Relaxed structures from a DFT study of a free-standing (101) film of 8 cation layers cut from polar orthorhombic (Pca21) Hf0.5Zr0.5O2; polar axis c, Hf and Zr in alternate planes, with 1 × (O replaced by NH) on each face per 37 Å² cell

They can include metastable forms, forms that only their symmetry keeps from distorting, and reference structures, such as a clean host or a free molecule. Many lattices were held, and may come from another functional. Learned potentials proposed many of the starting structures, and made any amorphous part.

A film (2 H, 8 Hf, 2 N, 30 O and 8 Zr atoms), relaxed in r2SCAN+rVV10:
50
Lattice="5.0387 0 0 0 7.3042 0 0 0 28.8" pbc="T T F"
H 2.752 2.246 7.014
N 2.089 2.001 7.747
O 4.444 3.066 7.858
O 2.356 5.695 7.999
Hf 1.354 0.134 8.314
Zr 0.998 4.062 8.342
O 4.948 5.96 8.394
Zr 3.613 2.181 9.526
O 0.292 1.098 9.735
O 2.649 0.189 9.842
O 2.387 3.889 9.841
Hf 3.598 5.603 9.87
O 4.935 3.943 10.23
O 4.702 6.441 11.415
O 2.727 2.081 11.532
Zr 1.264 0.348 11.659
O 2.331 5.609 11.662
Hf 1.394 3.708 11.797
O 0.282 2.049 12.325
O 0.314 4.586 13.315
Zr 3.706 5.747 13.343
O 2.382 0.247 13.367
O 2.69 3.706 13.496
Hf 3.703 1.86 13.607
O 4.842 0.087 14.016
O 2.688 5.688 15.13
O 4.76 2.666 15.164
Zr 1.347 3.857 15.212
O 2.375 1.803 15.34
Hf 1.341 7.28 15.435
O 0.279 5.51 15.969
O 2.461 3.804 16.908
O 0.278 0.748 17.024
Zr 3.673 1.981 17.089
O 2.665 7.185 17.149
Hf 3.727 5.379 17.256
O 4.816 3.629 17.874
Zr 1.368 0.062 18.856
N 2.604 1.868 18.861
O 4.626 6.244 18.941
O 2.3 5.296 18.985
Hf 1.263 3.496 19.309
O 0.229 1.681 19.803
Zr 3.66 5.446 20.639
Hf 3.506 1.612 20.67
O 2.265 7.261 20.723
O 0.246 4.396 20.782
O 2.774 3.472 20.996
O 4.479 7.153 21.731
H 0.41 7.151 21.786

A film (2 H, 8 Hf, 2 N, 30 O and 8 Zr atoms), relaxed in r2SCAN+rVV10:
50
Lattice="5.0387 0 0 0 7.3042 0 0 0 28.9" pbc="T T F"
H 2.656 1.953 7.011
N 1.99 1.786 7.762
O 1.628 5.508 8.037
O 4.205 3.161 8.094
Hf 1.073 0.074 8.455
Zr 0.984 3.622 8.504
O 4.174 7.048 8.638
Zr 3.5 1.859 9.633
O 0.445 1.71 9.894
O 2.526 3.742 9.972
O 2.211 0.021 10.081
Hf 3.528 5.628 10.057
O 0.092 4.397 10.341
O 4.552 6.709 11.48
O 2.759 1.962 11.674
Hf 1.421 3.692 11.839
O 2.39 5.543 11.808
Zr 1.193 0.402 11.918
O 0.3 2.139 12.553
O 0.357 4.677 13.365
Zr 3.708 5.727 13.479
O 2.374 0.198 13.554
O 2.695 3.688 13.591
Hf 3.679 1.848 13.746
O 4.865 0.102 14.102
O 4.72 2.712 15.289
Zr 1.343 3.846 15.292
O 2.706 5.653 15.27
O 2.347 1.806 15.457
Hf 1.339 7.253 15.563
O 0.266 5.503 16.066
O 2.404 3.794 17.032
O 0.258 0.752 17.123
Zr 3.65 1.982 17.206
O 2.648 7.181 17.261
Hf 3.702 5.362 17.36
O 4.77 3.633 18
Zr 1.346 0.06 18.97
N 2.583 1.863 18.973
O 4.606 6.247 19.039
O 2.281 5.3 19.091
Hf 1.248 3.498 19.404
O 0.208 1.684 19.906
Zr 3.646 5.445 20.74
Hf 3.488 1.612 20.779
O 2.245 7.261 20.833
O 0.234 4.401 20.88
O 2.759 3.474 21.097
O 4.465 7.153 21.833
H 0.396 7.151 21.889

A film (2 H, 8 Hf, 2 N, 30 O and 8 Zr atoms), relaxed in r2SCAN+rVV10:
50
Lattice="5.0387 0 0 0 7.3042 0 0 0 29.2" pbc="T T F"
H 2.75 2.24 6.994
N 2.087 1.996 7.729
O 4.442 3.061 7.837
O 2.354 5.692 7.982
Hf 1.352 0.131 8.299
Zr 0.995 4.058 8.322
O 4.946 5.956 8.37
Zr 3.612 2.176 9.507
O 0.292 1.095 9.721
O 2.648 0.186 9.826
O 2.387 3.884 9.819
Hf 3.596 5.599 9.846
O 4.936 3.939 10.208
O 4.707 6.429 11.388
O 2.73 2.079 11.515
Zr 1.256 0.346 11.649
O 2.336 5.606 11.643
Hf 1.4 3.708 11.775
O 0.285 2.054 12.304
O 2.398 0.243 13.343
O 0.318 4.581 13.294
Zr 3.715 5.742 13.317
O 2.694 3.707 13.478
Hf 3.705 1.861 13.584
O 4.868 0.085 13.961
O 4.762 2.659 15.148
O 2.704 5.692 15.113
Zr 1.345 3.863 15.196
O 2.395 1.795 15.317
Hf 1.361 7.278 15.393
O 0.285 5.517 15.945
O 0.267 0.743 16.946
O 2.477 3.787 16.862
Zr 3.715 2.009 17.061
O 2.666 7.208 17.147
Hf 3.709 5.371 17.237
O 4.822 3.633 17.821
Zr 1.291 0.022 18.785
O 2.563 1.902 18.789
O 2.259 5.282 18.947
O 4.626 6.198 18.9
Hf 1.242 3.521 19.371
O 0.143 1.669 19.592
O 2.253 0.019 20.53
Hf 3.557 1.538 20.72
Zr 3.661 5.523 20.688
O 0.173 4.324 20.794
O 2.71 3.384 20.941
N 4.355 7.173 21.778
H 0.239 7.105 22.206

A film (2 H, 8 Hf, 2 N, 30 O and 8 Zr atoms), relaxed in r2SCAN+rVV10:
50
Lattice="5.0387 0 0 0 7.3042 0 0 0 29.6" pbc="T T F"
H 2.904 5.887 6.976
O 1.944 5.97 7.063
O 4.572 2.898 7.678
O 1.985 2.186 7.914
Zr 0.932 4.182 8.144
Hf 1.176 0.355 8.211
O 4.838 5.974 8.258
Zr 3.49 2.342 9.338
O 2.597 4.352 9.299
N 2.479 0.15 9.668
O 5.013 0.932 9.724
Hf 3.779 5.872 10.01
O 0.012 3.955 10.087
O 2.408 2.433 11.133
Zr 1.337 0.551 11.467
O 5.009 6.256 11.598
O 2.532 5.498 11.721
Hf 1.195 3.916 11.824
O 0.156 2.084 12.292
O 2.624 0.457 13.048
Zr 3.699 5.843 13.421
O 0.142 4.438 13.524
O 2.566 3.591 13.588
Hf 3.818 1.955 13.777
O 4.869 0.094 14.222
O 2.452 5.793 15.011
Zr 1.354 3.877 15.302
O 4.85 2.548 15.447
O 2.436 1.662 15.5
Hf 1.232 7.294 15.685
O 0.209 5.448 16.208
O 2.581 3.797 16.919
O 0.221 0.667 17.325
Zr 3.673 1.954 17.266
O 2.64 7.052 17.386
Hf 3.78 5.282 17.612
O 4.81 3.516 18.192
O 2.582 1.819 19.034
Zr 1.325 7.22 19.065
O 2.277 5.124 19.246
O 4.653 6.107 19.278
Hf 1.222 3.4 19.748
O 0.216 1.546 20.015
O 2.288 7.194 20.794
Hf 3.574 1.406 21.035
Zr 3.654 5.404 21.04
O 0.199 4.254 21.175
O 2.732 3.247 21.269
N 4.297 7.055 22.16
H 0.164 6.988 22.624
